Relaxed structures: amorphous SiO2/HfO2 with an oxide layer of 75% Ga and 25% Lu

Each slab has the added oxide between SiO2 below and HfO2 above. Learned potentials melted, quenched and relaxed it. DFT then relaxed only its middle, for up to 12 steps.

A slab (Ga6Hf24Lu2O108Si24), relaxed in r2SCAN:
164
Lattice="10.5 0 0 0 10.5 0 0 0 29" pbc="T T F"
O 7.487 4.775 5.334
O 4.785 4.361 5.443
O 6.222 2.207 5.606
O 2.153 3.563 5.803
O 9.976 4.324 5.767
O 9.567 6.902 5.799
Si 6.265 3.812 5.892
O 1.538 8.068 6.019
O 0.274 1.742 6.093
Si 8.825 5.439 6.097
O 9.984 9.557 6.188
O 6.051 10.086 6.166
O 8.296 1.01 6.26
Si 0.625 3.317 6.337
Si 3.409 4.463 6.326
O 2.889 5.972 6.348
O 4.306 8.141 6.423
Si 10.488 8.053 6.537
Si 6.728 1.001 6.59
Si 9.77 0.587 6.681
Si 2.859 7.511 6.788
Si 5.507 8.925 7.169
O 6.395 3.799 7.513
O 8.242 5.737 7.583
O 6.797 7.999 7.607
O 0.604 3.731 7.892
O 3.838 4.085 7.86
O 6.477 1.127 8.218
O 0.049 7.833 8.189
O 9.853 0.628 8.287
Si 7.15 6.618 8.4
O 2.609 7.785 8.371
Si 5.287 4.387 8.522
O 4.895 9.647 8.488
O 5.663 5.964 8.588
Si 1.305 8.279 9.225
Si 1.021 3.527 9.437
O 1.224 9.885 9.462
Si 0.157 0.58 9.648
O 5.278 3.226 9.65
Si 6.077 1.769 9.687
O 0.925 1.967 9.794
O 7.713 6.795 9.914
O 2.522 3.83 10.016
Si 5.053 9.536 10.077
O 5.147 0.621 10.399
O 0.004 4.387 10.373
O 6.385 8.834 10.611
O 3.859 8.69 10.741
O 9.57 0.515 10.834
O 1.489 7.803 10.804
O 7.066 2.221 10.913
Si 6.917 7.415 11.204
O 3.014 1.546 11.516
Si 2.866 3.134 11.461
O 5.806 6.464 11.83
Si 2.788 8.107 11.827
Si 0.047 4.085 11.98
O 4.242 3.769 12.118
Ga 5.937 2.821 12.238
Si 9.451 1.288 12.256
O 9.434 2.93 12.275
O 1.543 3.499 12.346
O 7.934 7.837 12.42
O 2.865 6.707 12.712
Ga 3.666 0.576 12.851
O 10.473 5.4 12.934
O 8.137 0.682 12.971
O 0.276 0.845 13.023
O 3.063 9.297 13.015
O 5.486 1.091 13.06
Lu 4.711 5.578 13.356
O 6.276 3.787 13.744
Si 6.83 0.541 13.874
Si 7.532 8.162 13.945
Ga 1.432 5.687 13.973
O 6.533 9.456 14.108
Ga 1.181 0.828 14.494
O 3.039 1.125 14.539
O 2.652 4.487 14.562
O 6.775 6.864 14.605
O 8.844 8.485 14.813
O 1.257 9.544 14.925
O 7.006 1.477 15.159
O 4.403 7.483 15.268
O 0.755 6.543 15.482
Lu 3.245 9.177 15.534
O 5.252 5.138 15.638
Hf 6.303 3.284 15.738
Si 5.662 6.689 15.83
Hf 10.47 8.428 15.828
O 0.978 1.884 15.97
Hf 2.641 3.09 15.965
O 4.531 2.545 16.34
O 2.124 7.969 17.081
O 6.389 7.128 17.223
O 7.142 4.416 17.278
O 2.558 4.757 17.31
O 5.71 9.859 17.318
O 10.296 9.905 17.32
O 2.938 10.355 17.384
O 9.783 7.426 17.496
O 9.892 4.989 17.555
O 6.637 1.923 17.73
Hf 1.148 6.21 17.658
Ga 1.04 0.898 17.757
Hf 4.655 0.978 17.894
Hf 8.154 6.204 17.863
O 2.421 2.248 18.06
O 10.004 1.972 18.2
Ga 8.25 1.295 18.437
Hf 6.043 8.712 18.903
O 4.347 7.772 19.015
Hf 2.708 8.87 18.96
Hf 6.381 3.619 19.108
Hf 9.797 3.751 19.124
Hf 3.1 3.864 19.118
O 7.967 7.789 19.137
Hf 9.837 8.869 19.067
O 4.685 2.507 19.262
O 1.075 7.595 19.3
O 8.235 10.284 19.419
O 1.154 4.786 19.491
O 4.748 4.981 19.486
O 8.148 5.129 19.545
O 1.102 10.317 19.473
O 4.607 10.301 19.563
O 8.098 2.67 19.675
O 2.877 3.889 21.186
O 6.38 3.885 21.184
O 9.875 3.888 21.183
O 2.882 9.138 21.19
O 6.375 9.137 21.183
O 9.877 9.136 21.186
O 2.877 1.166 21.382
O 6.375 1.165 21.383
O 9.877 1.163 21.38
O 2.878 6.417 21.38
O 6.378 6.414 21.378
O 9.878 6.415 21.381
Hf 1.127 0.053 21.671
Hf 4.626 0.051 21.672
Hf 8.125 0.052 21.668
Hf 1.127 5.304 21.668
Hf 4.627 5.302 21.666
Hf 8.127 5.302 21.667
Hf 2.877 2.639 22.77
Hf 6.377 2.639 22.771
Hf 9.876 2.64 22.768
Hf 2.879 7.888 22.772
Hf 6.378 7.889 22.768
Hf 9.878 7.889 22.771
O 1.124 3.936 23.142
O 4.628 3.934 23.142
O 8.127 3.936 23.144
O 1.126 9.184 23.146
O 4.63 9.184 23.148
O 8.124 9.185 23.143
O 1.126 1.494 23.195
O 4.625 1.492 23.197
O 8.127 1.494 23.193
O 1.128 6.743 23.195
O 4.629 6.741 23.193
O 8.128 6.743 23.192

A slab (Ga6Hf24Lu2O108Si24), relaxed in r2SCAN:
164
Lattice="10.5 0 0 0 10.5 0 0 0 29" pbc="T T F"
O 8.751 1.072 5.356
O 0.899 1.515 5.473
O 9.747 3.645 5.564
O 7.981 8.925 5.633
O 6.188 0.344 5.834
O 9.071 6.394 5.84
O 3.649 1.097 5.888
Si 9.928 2.061 5.944
Si 7.746 10.481 6.073
O 7.373 4.471 6.212
Si 8.949 4.845 6.345
Si 2.13 1.106 6.471
Si 8.864 7.868 6.515
O 10.311 8.581 6.594
Si 5.07 1.144 6.686
O 5.533 2.681 6.852
O 1.906 10.106 7.048
Si 6.373 3.944 7.363
O 9.815 1.931 7.573
O 2.064 2.247 7.605
O 8.029 0.079 7.679
O 5.334 5.141 7.704
Si 0.784 9.171 7.731
O 9.45 4.824 7.902
O 8.181 7.773 8
O 4.922 0.519 8.186
O 1.421 7.861 8.417
Si 9.256 0.728 8.511
O 7.304 3.575 8.656
O 10.433 10.126 8.743
O 3.167 4.187 8.853
Si 4.35 5.271 8.972
Si 2.384 2.801 9.068
O 3.718 6.763 9.052
Si 8.437 4.645 9.185
Si 2.261 7.206 9.639
Si 8.021 7.65 9.609
Si 4.52 0.742 9.702
O 3.143 1.576 9.832
O 7.824 6.037 9.757
O 8.928 1.304 9.977
O 1.162 3.265 10.033
O 5.705 1.683 10.249
O 1.454 5.925 10.239
O 9.36 8.185 10.348
O 6.846 8.56 10.305
O 9.119 3.919 10.437
O 5.121 4.849 10.372
O 4.599 9.831 10.494
O 2.575 8.226 10.818
Si 1.527 4.521 11.037
Si 8.89 2.466 11.091
Si 5.824 9.249 11.393
O 2.97 4.149 11.645
Si 6.093 1.761 11.803
Si 4.548 4.34 11.821
O 7.532 2.424 11.927
Si 9.5 8.608 11.918
O 6.213 0.153 12.267
O 9.956 2.359 12.323
O 0.56 8.777 12.284
Si 2.214 8.792 12.287
O 8.92 10.105 12.303
O 5.106 2.912 12.411
O 0.617 4.598 12.355
O 5.519 8.065 12.463
O 2.432 10.368 12.489
O 8.867 7.413 12.745
O 4.755 5.521 12.894
Lu 0.556 0.421 13.241
Si 10.493 3.566 13.425
O 2.76 7.849 13.447
Si 5.476 6.815 13.523
Ga 8.098 10.396 14.022
O 6.878 6.226 14.136
O 0.743 2.387 14.253
Ga 8.319 7.413 14.435
O 9.913 4.504 14.583
O 7.152 8.912 14.636
O 9.733 9.716 14.647
O 7.747 1.465 14.828
O 4.819 7.201 14.99
O 1.578 0.196 15.228
O 5.174 0.473 15.205
Ga 2.863 7.533 15.256
O 2.379 5.621 15.474
O 2.801 2.674 15.745
O 5.522 3.682 15.744
O 8.986 6.686 15.937
O 1.052 7.805 15.867
Ga 3.651 4.273 15.984
Hf 0.294 5.777 16.027
Hf 3.385 0.626 16.101
Hf 5.747 9.048 16.096
Ga 0.323 9.504 16.093
Hf 6.394 1.837 16.223
Hf 0.818 2.108 16.284
Lu 6.4 5.633 16.266
O 3.678 9.074 16.323
O 10.197 0.488 17.159
O 0.491 3.829 17.171
O 6.693 10.421 17.224
O 4.367 5.424 17.319
O 6.46 7.57 17.263
O 4.607 1.607 17.455
O 2.014 1.165 17.63
O 7.466 2.291 17.999
O 0.461 6.111 17.992
O 7.514 5.229 18.115
O 0.89 8.98 18.686
Hf 7.47 7.153 19.025
O 8.045 8.979 19.003
Hf 0.653 0.337 19.088
Hf 7.508 0.338 19.076
O 2.678 3.757 19.136
Hf 0.738 4.517 19.189
Hf 4.018 2.09 19.253
Hf 4.09 5.339 19.283
O 5.337 3.726 19.448
Hf 7.548 3.735 19.378
Ga 0.559 7.39 19.371
O 9.497 3.719 19.587
O 9.322 0.973 19.771
O 5.771 1.086 19.845
O 2.166 6.309 19.802
O 5.701 6.545 19.817
O 9.36 6.694 19.842
O 2.333 1.13 19.928
O 4.032 5.035 21.45
O 7.534 5.037 21.448
O 0.533 10.292 21.447
O 4.034 10.287 21.445
O 7.538 10.286 21.446
O 0.541 5.043 21.452
O 0.536 2.32 21.638
O 4.035 2.313 21.642
O 7.537 2.313 21.641
O 0.537 7.568 21.641
O 4.035 7.562 21.644
O 7.537 7.563 21.642
Hf 2.283 1.202 21.928
Hf 5.785 1.2 21.929
Hf 9.287 1.2 21.931
Hf 2.285 6.45 21.936
Hf 5.785 6.449 21.933
Hf 9.288 6.451 21.932
Hf 0.537 3.786 23.033
Hf 4.035 3.784 23.033
Hf 7.536 3.784 23.031
Hf 0.537 9.038 23.031
Hf 4.037 9.036 23.03
Hf 7.538 9.036 23.031
O 2.286 5.079 23.412
O 5.784 5.077 23.405
O 9.283 5.078 23.403
O 2.284 10.33 23.4
O 5.785 10.328 23.402
O 9.284 10.329 23.406
O 2.284 2.636 23.457
O 5.786 2.636 23.456
O 9.288 2.637 23.459
O 2.286 7.89 23.46
O 5.787 7.887 23.456
O 9.288 7.887 23.459

A slab (Ga6Hf24Lu2O108Si24), relaxed in r2SCAN:
164
Lattice="10.5 0 0 0 10.5 0 0 0 30" pbc="T T F"
O 8.5 3.417 5.494
O 6.526 1.433 6.013
Si 7.221 2.867 6.414
O 3.839 0.305 6.582
O 5.876 3.805 6.627
Si 9.366 3.855 6.884
Si 5.399 0.698 6.979
O 9.153 5.465 7.036
O 0.466 3.497 7.104
O 6.089 9.77 7.247
O 1.533 9.385 7.434
Si 2.679 0.043 7.73
O 3.312 3.668 7.727
O 8.234 2.994 7.766
O 7.688 7.738 7.824
Si 4.943 3.433 7.938
O 1.906 1.447 7.962
Si 1.785 3.06 8.029
O 5.182 1.82 8.169
Si 8.811 6.591 8.157
O 10.291 7.312 8.349
Si 6.584 8.789 8.414
Si 1.046 8.331 8.612
O 5.242 8.067 9.037
O 5.672 4.279 9.117
O 2.461 7.602 9.056
O 3.459 9.999 9.076
O 8.081 5.749 9.355
O 1.367 3.552 9.525
O 7.314 9.8 9.463
Si 3.756 8.474 9.608
O 0.505 9.265 9.826
Si 6.95 4.764 10.062
O 7.602 3.369 10.536
O 10.041 2.453 10.991
Si 7.614 9.818 11.047
Si 0.922 3.314 11.052
O 3.881 8.214 11.166
Si 0.003 8.84 11.318
O 8.859 8.801 11.326
O 7.987 0.849 11.43
Si 8.493 2.388 11.444
O 6.491 5.579 11.428
O 0.806 7.415 11.561
O 0.66 4.759 11.786
O 6.269 9.341 11.829
O 1.984 2.467 11.891
Si 4.844 8.737 12.376
Si 0.557 6.168 12.549
O 0.428 9.852 12.469
O 3.747 10.161 12.45
Lu 1.775 0.753 12.94
O 8.386 2.991 12.94
Si 6.121 5.956 12.97
O 9.552 6.542 13.03
O 5.123 7.224 13.017
O 5.808 1.991 13.492
Ga 4.655 0.689 13.607
O 5.628 4.596 13.728
O 1.384 6.069 13.973
O 7.296 6.354 14.06
O 5.25 9.475 14.137
O 0.201 1.651 14.447
Si 8.849 6.344 14.443
Ga 9.153 3.036 14.508
Si 5.859 3.227 14.508
O 3.235 1.153 14.734
O 9.44 4.859 14.951
O 7.301 2.933 15.406
Si 1.703 6.63 15.46
O 4.66 3.193 15.627
O 3.287 6.511 15.645
O 1.193 8.174 15.605
O 9.128 7.389 15.693
Si 5.633 9.443 15.692
O 6.87 8.504 15.928
Si 0.645 1.862 16.003
Si 3.429 2.208 15.972
O 1.932 2.864 16.136
O 5.878 0.48 16.227
O 9.836 2.795 16.426
Ga 7.384 1.484 16.56
Hf 10.357 9.091 16.71
O 0.933 0.478 16.841
Ga 10.06 4.654 16.763
O 1.04 5.769 16.794
O 4.446 9.093 16.759
O 8.738 0.256 16.882
Ga 4.041 7.318 17.018
O 8.463 5.448 17.329
Hf 7.585 7.306 17.273
O 3.711 1.556 17.412
O 5.644 6.479 17.486
O 8.986 8.539 18.171
Hf 4.948 0.31 18.298
O 6.875 1.539 18.375
O 0.967 8.743 18.355
O 3.226 6.867 18.636
O 10.367 4.085 18.713
O 6.525 9.373 18.739
Ga 1.585 0.082 18.818
Hf 8.31 0.024 18.941
O 3.33 4.342 18.925
O 6.701 4.161 18.982
O 3.306 9.844 19.012
Hf 5.06 5.439 19.171
Hf 1.509 5.534 19.221
Hf 8.6 5.149 19.31
O 10.263 0.266 19.381
O 7.346 6.725 19.404
O 10.078 6.478 19.587
O 1.835 1.719 19.713
O 4.886 1.638 19.982
Hf 10.448 8.375 20.173
Hf 6.671 2.677 20.33
Hf 3.253 8.249 20.33
O 8.292 1.465 20.436
Lu 10.316 2.416 20.357
Hf 3.273 2.91 20.363
O 4.963 6.917 20.502
Hf 6.563 8.251 20.468
O 1.665 6.972 20.59
O 8.489 9.148 20.735
O 1.548 4.144 20.81
O 8.505 3.98 20.901
O 5.035 4.104 20.887
O 4.987 9.411 20.928
O 1.557 9.456 20.881
O 3.268 2.925 22.506
O 6.764 2.928 22.509
O 10.27 2.932 22.505
O 3.269 8.176 22.497
O 6.769 8.18 22.502
O 10.269 8.182 22.505
O 3.27 0.203 22.7
O 6.771 0.208 22.694
O 10.27 0.208 22.692
O 3.269 5.45 22.693
O 6.77 5.455 22.696
O 10.268 5.459 22.703
Hf 1.516 4.34 22.988
Hf 5.019 4.336 22.987
Hf 8.52 4.342 22.99
Hf 1.519 9.59 22.983
Hf 5.021 9.59 22.984
Hf 8.52 9.591 22.984
Hf 3.27 1.674 24.09
Hf 6.77 1.673 24.09
Hf 10.271 1.675 24.086
Hf 3.27 6.924 24.081
Hf 6.77 6.926 24.085
Hf 10.27 6.929 24.09
O 1.518 0.525 24.512
O 5.022 0.527 24.511
O 8.521 0.525 24.512
O 1.516 2.967 24.462
O 5.015 2.969 24.466
O 8.521 2.967 24.46
O 1.521 5.778 24.514
O 5.019 5.777 24.507
O 8.517 5.779 24.518
O 1.522 8.219 24.456
O 5.019 8.219 24.455
O 8.519 8.221 24.458

A slab (Ga6Hf24Lu2O108Si24), relaxed in r2SCAN:
164
Lattice="10.5 0 0 0 10.5 0 0 0 29" pbc="T T F"
O 1.021 2.878 5.44
O 8.848 3.365 5.42
O 9.662 0.844 5.571
O 3.728 3.622 5.606
O 1.872 5.429 5.627
O 8.555 5.945 5.65
O 8.934 8.699 5.568
O 5.6 1.878 5.908
O 6.349 4.383 5.902
Si 10.038 2.383 5.96
Si 2.183 3.877 6.036
Si 7.954 4.515 6.166
O 3.03 7.819 6.254
Si 8.817 10.15 6.302
Si 5.149 3.364 6.354
Si 9.135 7.288 6.369
O 4.617 9.996 6.423
O 7.244 10.468 6.419
O 0.26 7.228 6.547
Si 1.817 6.752 6.582
Si 5.798 0.552 6.799
Si 4.233 8.568 7.089
O 5.679 7.827 7.284
O 10.024 2.492 7.588
O 2.139 3.711 7.657
O 8.223 7.359 7.728
O 8.171 4.303 7.782
O 9.385 9.998 7.804
O 4.959 3.397 7.982
O 2.187 6.271 8.094
O 5.723 0.973 8.381
Si 9.48 3.697 8.53
Si 6.803 7.678 8.453
O 0.044 4.913 8.632
O 3.749 8.803 8.603
O 1.15 9.013 8.601
Si 1.66 4.864 8.689
Si 5.374 2.349 9.149
Si 10.202 9.527 9.085
O 6.224 6.528 9.454
O 7.04 8.966 9.459
Si 2.507 9.262 9.473
O 2.68 0.333 9.691
O 9.463 8.332 9.941
O 9.106 3.272 10.025
O 6.64 2.607 10.116
O 10.409 0.163 10.235
O 4.145 2.38 10.155
O 1.964 4.861 10.288
Si 8.058 8.668 10.719
Si 2.955 1.473 10.768
O 1.631 2.41 10.783
Si 7.747 3.455 10.883
O 2.524 8.505 10.88
Si 6.382 6.299 11.068
O 7.207 4.916 11.158
Si 1.648 3.838 11.517
O 7.38 7.493 11.581
O 8.493 9.838 11.773
Si 10.075 10.295 11.792
O 5.049 6.286 11.968
O 3.31 1.101 12.261
O 8.208 2.922 12.367
O 0.254 3.803 12.39
Si 2.013 8.424 12.414
O 0.549 9.172 12.442
O 2.892 4.077 12.568
O 10.239 1.147 12.652
O 2.03 6.862 12.809
Si 9.742 2.642 12.919
Ga 3.511 5.833 12.891
O 3.051 9.179 13.399
Lu 3.889 2.388 13.779
O 7.435 5.807 13.885
O 9.403 2.746 14.498
O 5.864 2.709 14.562
O 4.279 5.678 14.583
Lu 7.543 3.921 14.72
O 4.491 0.563 14.808
Si 3.733 9.598 14.789
Hf 6.076 6.671 14.861
O 5.012 8.567 15.041
O 3.242 3.205 15.655
O 2.664 9.619 15.98
Ga 4.492 4.456 16.09
O 6.233 5.035 16.144
Hf 5.896 1.411 16.206
Ga 9.647 2.116 16.253
O 7.142 10.27 16.311
O 0.73 2.812 16.41
O 7.008 7.485 16.441
O 7.837 2.563 16.614
Ga 5.813 8.959 16.771
O 4.812 0.155 17.483
O 5.081 2.699 17.544
Hf 2.221 3.157 17.526
O 9.806 0.841 17.619
O 3.717 4.967 17.748
O 4.366 8.143 17.721
O 1.185 4.993 17.783
O 9.356 8.186 17.85
O 8.713 4.743 17.997
Hf 2.835 9.725 17.97
O 2.23 1.192 18.136
Hf 7.951 6.621 18.106
O 1.79 7.941 18.069
Hf 8.306 10 18.079
Ga 7.833 2.937 18.531
Ga 2.392 6.26 18.487
O 7.058 1.041 18.71
O 6.872 8.694 18.725
O 6.275 6.184 19.122
Hf 5.134 1.362 19.274
Hf 10.393 4.698 19.35
Hf 0.387 1.169 19.415
O 1.145 3.057 19.402
Hf 4.995 4.562 19.392
Hf 0.188 8.135 19.434
Hf 5.197 7.967 19.493
O 1.308 9.864 19.544
O 6.44 3.263 19.656
O 9.211 2.808 19.771
O 9.064 6.54 19.846
O 4.157 9.911 19.808
O 3.856 2.918 19.874
O 1.072 6.34 19.894
O 3.819 6.401 19.874
O 9.26 9.989 19.861
O 5.059 1.187 21.525
O 10.306 1.184 21.506
O 5.057 4.685 21.525
O 10.306 4.679 21.51
O 5.059 8.181 21.524
O 10.307 8.185 21.508
O 2.531 1.183 21.713
O 7.778 1.18 21.709
O 2.532 4.679 21.715
O 7.777 4.682 21.703
O 2.533 8.184 21.714
O 7.778 8.18 21.7
Hf 3.649 2.931 22.011
Hf 8.895 2.932 21.988
Hf 3.65 6.433 22.008
Hf 8.897 6.431 21.988
Hf 3.647 9.934 22.007
Hf 8.895 9.931 21.987
Hf 1.054 1.181 23.096
Hf 6.314 1.179 23.107
Hf 1.058 4.678 23.098
Hf 6.314 4.681 23.104
Hf 1.058 8.182 23.095
Hf 6.316 8.178 23.102
O 2.206 2.928 23.532
O 5.02 2.935 23.484
O 7.462 2.932 23.52
O 10.264 2.93 23.463
O 2.205 6.431 23.524
O 5.018 6.432 23.484
O 7.463 6.431 23.518
O 10.265 6.432 23.462
O 2.204 9.931 23.528
O 5.018 9.934 23.479
O 7.462 9.925 23.521
O 10.262 9.937 23.461

A slab (Ga6Hf24Lu2O108Si24), relaxed in r2SCAN:
164
Lattice="10.5 0 0 0 10.5 0 0 0 29" pbc="T T F"
O 0.058 4.29 5.303
O 0.013 8.662 5.295
O 9.067 2.102 5.411
O 8.322 10.027 5.374
O 1.52 6.485 5.545
O 8.272 7.332 5.568
O 2.578 8.879 5.634
O 6.614 1.457 5.692
O 2.605 4.09 5.668
O 8.034 4.657 5.765
Si 9.034 8.709 5.944
Si 8.101 0.973 6.047
Si 9.26 3.594 5.972
Si 1.323 4.971 6.042
Si 1.286 8.006 6.023
O 4.821 10.1 6.058
O 4.25 2.17 6.152
O 4.728 7.453 6.189
Si 5.319 1.043 6.548
O 4.949 4.838 6.49
Si 3.943 8.838 6.485
Si 3.852 3.66 6.58
Si 8.076 6.075 6.572
Si 5.199 6.271 7.195
O 6.773 6.34 7.456
O 9.481 3.463 7.589
O 1.049 8.034 7.636
O 9.126 8.83 7.569
O 8.233 0.871 7.67
O 1.112 4.947 7.67
O 9.29 6.03 7.653
O 5.707 0.946 8.138
O 3.523 3.583 8.14
O 3.565 8.89 8.064
Si 10.117 4.784 8.293
O 4.507 6.543 8.642
Si 10.39 8.672 8.571
Si 7.152 0.854 8.889
O 1.491 1.993 8.917
O 0.46 10.101 9.084
Si 4.046 7.943 9.315
Si 2.788 2.904 9.413
O 7.492 2.231 9.706
O 7.395 10.053 9.728
O 9.666 4.33 9.824
O 9.796 7.881 9.841
Si 0.793 0.918 9.921
O 3.836 2.031 10.239
O 5.202 8.69 10.174
Si 8.905 2.909 10.281
O 9.945 1.694 10.41
O 2.946 7.506 10.422
O 2.124 3.989 10.479
Si 6.465 9.406 10.888
O 1.7 0.559 11.283
Si 9.164 8.135 11.356
O 7.508 8.344 11.499
O 4.634 5.753 11.644
O 5.886 0.239 11.7
O 8.239 3.294 11.708
Si 3.4 6.772 11.822
O 9.798 9.511 11.885
Lu 3.886 1.291 12.101
Si 1.924 4.247 12.066
O 9.503 6.801 12.134
Ga 6.971 1.877 12.16
O 2.193 5.822 12.373
O 5.447 2.761 12.608
Ga 0.716 10.208 12.658
O 0.514 3.945 12.806
Lu 9.128 4.952 12.795
O 3.706 8.027 12.837
Ga 5.179 4.572 12.912
O 2.773 3.099 12.963
O 8.144 0.923 13.091
O 6.894 5.214 13.275
O 0.334 1.324 13.659
O 1.46 9.044 13.811
Si 9.219 1.419 14.145
Si 3.012 8.746 14.128
Ga 1.397 2.827 14.338
O 3.641 10.269 14.422
O 4.43 5.069 14.531
O 8.999 2.964 14.558
Si 7.136 5.546 14.828
O 8.791 5.666 14.843
O 9.238 0.374 15.366
O 3.296 7.796 15.409
O 6.431 6.828 15.522
O 0.691 3.913 15.738
O 6.887 4.274 15.792
O 2.387 2.054 15.851
Hf 4.295 6.214 16.021
Ga 3.092 0.364 16.113
Hf 9.199 4.13 16.2
O 6.559 9.12 16.672
Ga 7.731 7.653 16.79
O 1.735 9.721 16.84
Hf 10.303 10.372 16.863
O 9.431 8.497 17.137
O 5.211 2.33 17.233
O 2.882 5.116 17.21
O 8.375 5.842 17.331
O 8.091 2.8 17.355
O 0.185 1.762 17.546
Hf 1.638 3.346 17.564
Hf 6.345 3.864 17.737
O 5.321 5.599 17.765
O 4.008 10.313 17.757
O 10.172 4.113 18.264
O 4.137 7.728 18.262
Hf 5.726 9.051 18.343
O 8.883 0.204 18.37
O 2.576 1.92 18.678
Hf 2.504 9.011 18.703
O 7.425 7.887 18.79
Hf 4.484 1.676 18.872
Hf 9.149 2.111 18.86
Hf 3.615 5.655 19.059
Hf 9.015 5.635 19.192
Hf 9.25 8.859 19.194
O 0.715 9.855 19.306
O 5.962 0.304 19.384
O 4.981 3.613 19.445
O 7.527 4.086 19.594
O 2.09 4.335 19.553
O 10.241 7.196 19.59
O 2.337 7.159 19.832
O 8.065 1.492 20.538
O 3.113 9.837 20.544
O 0.089 1.974 20.599
O 10.242 5.092 20.859
O 8.063 6.287 20.884
O 8.235 9.118 20.94
O 4.646 5.501 21.001
O 5.55 8.876 21.082
Hf 1.153 3.67 21.246
Hf 6.58 0.221 21.349
Hf 1.439 0.325 21.282
Hf 6.138 3.983 21.267
O 5.443 2.061 21.422
Hf 1.045 6.932 21.504
O 0.587 8.901 21.618
O 2.466 2.221 21.773
Hf 6.717 7.405 22.029
Hf 9.137 1.906 22.192
O 7.771 3.401 22.314
O 2.081 5.127 22.253
Hf 8.926 5.214 22.409
Hf 3.925 9.041 22.485
O 6.648 5.477 22.716
O 2.629 7.455 22.711
Hf 9.31 9.185 22.651
O 10.458 0.457 22.802
O 10.233 3.595 22.835
Hf 3.936 5.714 22.816
O 7.96 0.363 22.858
Hf 4.052 1.812 22.855
O 10.009 6.874 22.895
O 2.73 0.103 23.015
O 5.244 0.122 22.975
O 5.014 7.427 23.248
O 4.383 3.762 23.33
O 7.776 8.163 23.422

A slab (Ga6Hf24Lu2O108Si24), relaxed in r2SCAN:
164
Lattice="10.5 0 0 0 10.5 0 0 0 28" pbc="T T F"
O 4.976 3.59 5.132
O 7.311 4.863 5.183
O 5.118 6.359 5.192
O 6.064 8.851 5.244
O 5.819 0.955 5.333
O 8.697 2.614 5.438
O 8.28 0.032 5.464
O 0.345 1.408 5.51
O 3.318 1.573 5.61
Si 5.746 4.946 5.648
O 3.46 8.271 5.847
Si 4.845 2.131 5.884
O 9.864 5.05 5.941
Si 5.002 7.804 5.922
Si 6.719 10.214 5.869
Si 9.296 1.217 6.014
Si 8.514 4.124 5.996
Si 1.825 1.175 6.188
O 1.703 10.051 6.194
O 1.164 7.209 6.399
Si 2.095 8.552 6.674
Si 0.31 5.913 6.973
O 5.679 4.941 7.281
O 5.481 2.404 7.394
O 1.847 2.175 7.476
O 7.958 3.794 7.492
O 5.318 7.782 7.522
O 6.62 9.999 7.506
O 9.252 0.925 7.643
O 1.253 4.799 7.705
Si 6.4 3.652 7.965
O 9.771 6.56 7.998
O 2.117 8.838 8.272
Si 1.799 3.466 8.454
Si 5.643 9.071 8.455
O 8.858 8.914 8.672
O 4.357 10.012 8.773
Si 9.001 0.052 8.968
O 3.182 3.899 9.173
Si 9.136 7.387 9.232
Si 2.922 9.659 9.4
O 0.803 2.818 9.603
O 6.501 3.276 9.551
O 7.744 6.62 9.565
O 10.358 0.194 9.818
O 2.35 0.592 9.829
O 7.886 0.906 9.796
O 6.108 8.521 9.86
Si 0.95 1.309 10.206
O 5.24 5.904 10.225
Si 6.403 6.997 10.388
Si 7.096 2.117 10.549
Ga 3.76 4.896 10.557
O 10.045 7.328 10.631
O 2.971 8.603 10.621
O 5.849 1.292 11.242
O 2.346 5.992 11.295
O 0.863 1.471 11.777
O 7.848 2.858 11.78
Si 2.733 7.52 11.756
O 8.516 5.755 11.995
O 6.626 7.441 11.951
Si 9.79 6.666 12.119
O 3.552 3.879 12.211
O 4.108 7.194 12.512
Si 6.038 0.408 12.597
O 5.054 9.61 12.623
Ga 7.807 4.354 12.819
Si 5.428 8.054 12.813
O 1.777 8.198 12.881
O 0.396 5.778 12.976
O 7.478 10.395 13.025
Ga 2.017 4.768 13.062
Si 1.073 1.695 13.32
Ga 4.923 3.251 13.282
O 6.045 4.777 13.252
O 9.704 7.936 13.273
O 5.41 1.494 13.702
O 1.042 3.286 13.703
O 2.353 0.966 13.912
Si 0.667 8.122 14.027
O 10.152 1.224 14.055
O 5.638 7.616 14.356
O 8.776 4.38 14.47
O 3.024 5.366 14.645
Lu 8.6 10.277 14.777
Hf 5.037 5.561 15.073
O 0.629 9.357 15.085
O 5.163 3.526 15.163
Ga 9.939 5.663 15.151
O 0.82 6.971 15.194
O 7.908 1.767 15.318
Hf 9.737 2.728 15.368
Hf 5.894 1.629 15.793
O 6.535 10.116 15.81
Lu 2.272 0.342 15.867
Ga 5.633 8.549 15.975
O 0.422 4.367 16.094
O 0.739 1.728 16.493
O 6.036 6.784 16.523
O 3.92 1.542 16.571
O 4.035 9.179 16.598
Hf 2.209 5.16 16.69
O 9.317 6.557 16.678
O 9.148 9.402 16.87
O 4.218 5.291 16.962
Hf 0.374 8.184 17.048
O 9.043 2.8 17.359
O 6.05 2.582 17.588
O 1.65 6.705 17.652
O 1.724 9.565 17.755
O 2.277 3.496 18
Hf 0.382 2.603 18.286
Hf 4.097 2.613 18.345
Hf 5.625 6.081 18.405
O 7.309 4.831 18.517
Hf 3.551 9.415 18.543
Hf 8.881 6.055 18.567
O 7.334 7.574 18.685
Hf 8.272 9.373 18.652
O 7.406 0.65 18.78
Hf 7.685 2.597 18.756
O 4.643 7.803 19.036
O 9.937 7.926 18.971
O 4.358 0.723 19.058
O 10.196 0.993 19.135
O 10.055 4.385 19.09
O 4.844 4.317 19.167
O 3.46 2.586 20.717
O 8.711 2.582 20.716
O 3.462 6.079 20.712
O 8.71 6.084 20.712
O 3.46 9.595 20.709
O 8.708 9.594 20.708
O 0.735 2.584 20.915
O 5.986 2.581 20.905
O 0.732 6.081 20.909
O 5.984 6.077 20.912
O 0.733 9.585 20.905
O 5.982 9.58 20.909
Hf 4.867 0.831 21.198
Hf 10.117 0.834 21.2
Hf 4.867 4.327 21.203
Hf 10.119 4.33 21.203
Hf 4.872 7.829 21.199
Hf 10.12 7.834 21.196
Hf 2.203 2.582 22.303
Hf 7.45 2.578 22.298
Hf 2.205 6.081 22.294
Hf 7.455 6.078 22.297
Hf 2.204 9.586 22.293
Hf 7.455 9.583 22.294
O 1.051 0.831 22.727
O 3.493 0.834 22.671
O 6.299 0.831 22.723
O 8.742 0.83 22.673
O 1.054 4.335 22.729
O 3.495 4.333 22.675
O 6.303 4.326 22.727
O 8.742 4.333 22.671
O 1.058 7.834 22.717
O 3.497 7.835 22.664
O 6.308 7.829 22.724
O 8.747 7.835 22.665
